Relaxed structures: I4/m CsAgO(110) on I41/a SrWO4(001)

2 cells of CsAgO(110) on 3 of SrWO4(001), with [1-1-1] along [110]; the film is strained by +4.4% and −4.6% in the plane and +0.2% along its normal. The learned potential PET-MAD placed the film on the substrate, for up to three pairs of terminations. DFT then relaxed up to 6 Å on each side of the interface, with the rest of the substrate held and the rest of the film rigid, and the same atoms of each slab alone.

The interface (24 Ag, 24 Cs, 108 O, 21 Sr and 21 W atoms), relaxed in r2SCAN+rVV10:
198
Lattice="5.4062 5.4062 0 -10.8124 5.4062 0 0 0 56" pbc="T T F"
O -0.857 1.18 7.335
O -4.556 4.234 7.334
O 0.85 4.234 7.334
O -6.263 6.586 7.335
O -0.857 6.586 7.335
O -4.556 9.64 7.334
W -0.005 0.002 8.335
Sr -2.709 2.704 8.286
Sr 2.697 2.704 8.286
W -5.411 5.408 8.335
W -0.005 5.408 8.335
Sr -2.709 8.11 8.286
O -6.702 4.533 9.252
O -1.295 4.533 9.252
O 4.111 4.533 9.252
O -9.524 6.281 9.254
O -4.118 6.281 9.254
O 1.288 6.281 9.254
O -1.272 1.89 10.241
O -4.139 3.517 10.242
O 1.267 3.517 10.242
O -6.678 7.296 10.241
O -1.272 7.296 10.241
O -4.139 8.923 10.242
W -0.002 2.703 11.203
Sr -8.112 5.406 11.215
Sr -2.705 5.406 11.215
Sr 2.701 5.406 11.215
W -5.409 8.109 11.203
W -0.002 8.109 11.203
O 0.777 1.449 12.202
O -6.186 3.958 12.202
O -0.78 3.958 12.202
O -4.629 6.856 12.202
O 0.777 6.855 12.202
O -6.186 9.364 12.202
O -1.926 1.431 13.202
O -3.48 3.975 13.202
O 1.926 3.975 13.202
O -7.332 6.837 13.202
O -1.926 6.837 13.202
O -3.48 9.382 13.202
Sr 0 0 14.19
W -2.703 2.703 14.19
W 2.703 2.703 14.19
Sr -5.406 5.406 14.19
Sr 0 5.406 14.19
W -2.703 8.109 14.19
O 1.431 1.926 15.179
O -6.837 3.48 15.179
O -1.431 3.48 15.179
O -3.975 7.332 15.179
O 1.431 7.332 15.179
O -6.837 8.886 15.179
O -1.431 0.777 16.163
O -3.975 4.629 16.163
O 1.431 4.629 16.163
O -6.837 6.183 16.163
O -1.431 6.183 16.163
O -3.975 10.035 16.163
Sr -5.406 2.703 17.151
Sr 0 2.703 17.151
W -8.109 5.406 17.151
W -2.703 5.406 17.151
W 2.703 5.406 17.151
Sr -5.406 8.109 17.151
O -7.332 4.134 18.139
O -1.926 4.134 18.139
O 3.48 4.134 18.139
O -8.887 6.678 18.139
O -3.48 6.678 18.139
O 1.926 6.678 18.139
O -0.777 1.272 19.123
O -4.629 4.134 19.123
O 0.777 4.134 19.123
O -6.183 6.678 19.123
O -0.777 6.678 19.123
O -4.629 9.54 19.123
W 0 0 20.112
Sr -2.703 2.703 20.112
Sr 2.703 2.703 20.112
W -5.406 5.406 20.112
W 0 5.406 20.112
Sr -2.703 8.109 20.112
O -6.679 4.629 21.1
O -1.272 4.629 21.1
O 4.134 4.629 21.1
O -9.54 6.183 21.1
O -4.134 6.183 21.1
O 1.272 6.183 21.1
O -1.235 1.916 22.101
O -4.168 3.477 22.119
O 1.243 3.484 22.101
O -1.267 7.318 22.119
O -4.174 8.904 22.134
O -6.613 7.323 22.154
W 0.004 2.699 23.113
Sr -8.078 5.417 23.089
Sr -2.738 5.388 23.079
Sr 2.702 5.403 23.055
W -0.014 8.098 23.121
W -5.39 8.122 23.176
O 0.843 1.456 24.095
O -6.237 3.926 24.117
O -0.844 3.948 24.085
O 0.814 6.843 24.102
O -6.285 9.354 24.133
O -4.532 6.889 24.163
O -3.649 9.416 24.946
O -1.815 1.377 24.974
O 1.827 4.041 24.988
O -1.894 6.739 25.044
O -3.571 3.984 25.07
O -7.206 6.788 25.061
W -2.83 8.07 25.84
W -2.714 2.634 25.898
W -8.039 8.175 25.865
Sr -0.073 5.382 26.033
Sr 0.06 0.06 26.118
Sr -5.381 5.277 26.382
O 1.51 7.182 26.899
O -1.681 8.903 26.884
O -6.856 8.969 26.909
O 1.608 2.003 26.956
O -1.522 3.389 26.963
O -3.996 7.378 26.971
O -5.258 4.945 28.959
Ag -3.247 5.362 29.178
Cs -7.268 7.202 29.382
Cs -0.01 3.22 29.475
Ag 4.421 5.177 29.549
O -9.829 5.694 29.514
O -1.288 5.907 29.463
Cs -2.691 8.711 29.557
O 2.467 4.611 29.68
Cs 1.226 7.283 29.704
Ag -5.317 4.794 31.079
Ag -1.539 5.892 31.5
Ag -9.824 5.825 31.561
Ag 2.591 4.53 31.693
O -5.489 4.503 33.129
Ag -3.592 5.22 33.388
O -1.684 5.948 33.559
O -9.751 5.966 33.609
Cs -0.144 3.355 33.7
O 2.653 4.475 33.732
Ag 4.56 5.222 33.689
Cs -6.971 7.085 33.693
Cs 1.138 7.085 33.693
Cs -2.847 8.761 33.7
Cs -5.61 4.383 36.512
Cs 2.499 4.383 36.512
Cs -9.597 6.056 36.515
Cs -1.488 6.056 36.515
Ag -2.196 2.514 36.638
O -0.291 3.272 36.65
O -6.804 7.163 36.638
O 1.305 7.163 36.638
Ag -4.899 7.92 36.638
O -2.994 8.679 36.65
Ag -0.288 3.283 38.696
Ag -6.822 7.155 38.684
Ag 1.287 7.155 38.684
Ag -2.991 8.689 38.696
Ag -2.21 2.515 40.744
O -0.305 3.273 40.742
O -6.817 7.16 40.731
O 1.293 7.16 40.731
Ag -4.913 7.921 40.744
O -3.008 8.679 40.742
Cs -5.619 4.382 40.863
Cs 2.49 4.382 40.863
Cs -9.605 6.058 40.87
Cs -1.495 6.058 40.87
Cs -0.136 3.353 43.685
Cs -6.961 7.086 43.681
Cs 1.148 7.086 43.681
Cs -2.839 8.76 43.685
O -5.453 4.46 43.807
O 2.656 4.46 43.807
Ag -3.547 5.217 43.807
Ag 4.562 5.217 43.807
O -9.751 5.976 43.819
O -1.642 5.976 43.819
Ag -5.484 4.479 45.856
Ag 2.625 4.479 45.856
Ag -9.72 5.958 45.863
Ag -1.611 5.958 45.863
O -5.487 4.521 47.897
O 2.622 4.521 47.897
Ag -3.553 5.219 47.918
Ag 4.556 5.219 47.918
O -9.725 5.912 47.903
O -1.616 5.912 47.903
Cs 0.004 3.351 48.29
Cs -7.108 7.089 48.29
Cs 1.001 7.089 48.29
Cs -2.699 8.757 48.29

The strained slab of I4/m CsAgO(110) alone (24 Ag, 24 Cs and 24 O atoms), relaxed in r2SCAN+rVV10:
72
Lattice="5.4062 5.4062 0 -10.8124 5.4062 0 0 0 33.6" pbc="T T F"
Cs 0.023 3.337 7.275
Cs -7.1 7.074 7.271
Cs 1.013 7.073 7.284
Cs -2.679 8.743 7.272
O -5.471 4.513 7.58
O 2.639 4.509 7.58
Ag -3.539 5.208 7.569
Ag 4.571 5.206 7.568
O -9.717 5.903 7.58
O -1.607 5.904 7.581
Ag -5.451 4.475 9.625
Ag 2.659 4.472 9.625
Ag -9.73 5.928 9.624
Ag -1.622 5.928 9.626
O -5.439 4.442 11.671
O 2.671 4.442 11.67
Ag -3.532 5.196 11.681
Ag 4.578 5.196 11.68
O -9.735 5.949 11.671
O -1.626 5.949 11.673
Cs -0.117 3.331 11.809
Cs -6.944 7.061 11.802
Cs 1.165 7.061 11.802
Cs -2.82 8.737 11.809
Cs -5.583 4.36 14.621
Cs 2.526 4.36 14.621
Cs -9.57 6.033 14.624
Cs -1.461 6.033 14.624
Ag -2.169 2.491 14.747
O -6.778 7.139 14.747
O 1.332 7.139 14.747
Ag -4.872 7.897 14.747
O -0.264 3.249 14.758
O -2.967 8.655 14.758
Ag -0.262 3.259 16.805
Ag -6.795 7.131 16.793
Ag 1.314 7.131 16.793
Ag -2.965 8.666 16.805
O -6.79 7.136 18.84
O 1.319 7.136 18.84
Ag -2.183 2.491 18.853
O -0.278 3.249 18.851
Ag -4.886 7.897 18.853
O -2.982 8.655 18.851
Cs -5.593 4.358 18.972
Cs 2.517 4.358 18.972
Cs -9.578 6.034 18.979
Cs -1.469 6.034 18.979
Cs -0.11 3.33 21.794
Cs -6.935 7.063 21.79
Cs 1.175 7.063 21.79
Cs -2.813 8.736 21.794
O -5.426 4.436 21.916
O 2.683 4.436 21.916
Ag -3.521 5.194 21.916
Ag 4.588 5.194 21.916
O -9.725 5.952 21.928
O -1.615 5.952 21.928
Ag -5.457 4.455 23.965
Ag 2.652 4.455 23.965
Ag -9.693 5.935 23.972
Ag -1.584 5.935 23.972
O -5.461 4.497 26.006
O 2.648 4.497 26.006
Ag -3.527 5.195 26.027
Ag 4.583 5.195 26.027
O -9.698 5.889 26.012
O -1.589 5.889 26.012
Cs 0.031 3.327 26.399
Cs -7.081 7.065 26.399
Cs 1.028 7.065 26.399
Cs -2.672 8.734 26.399
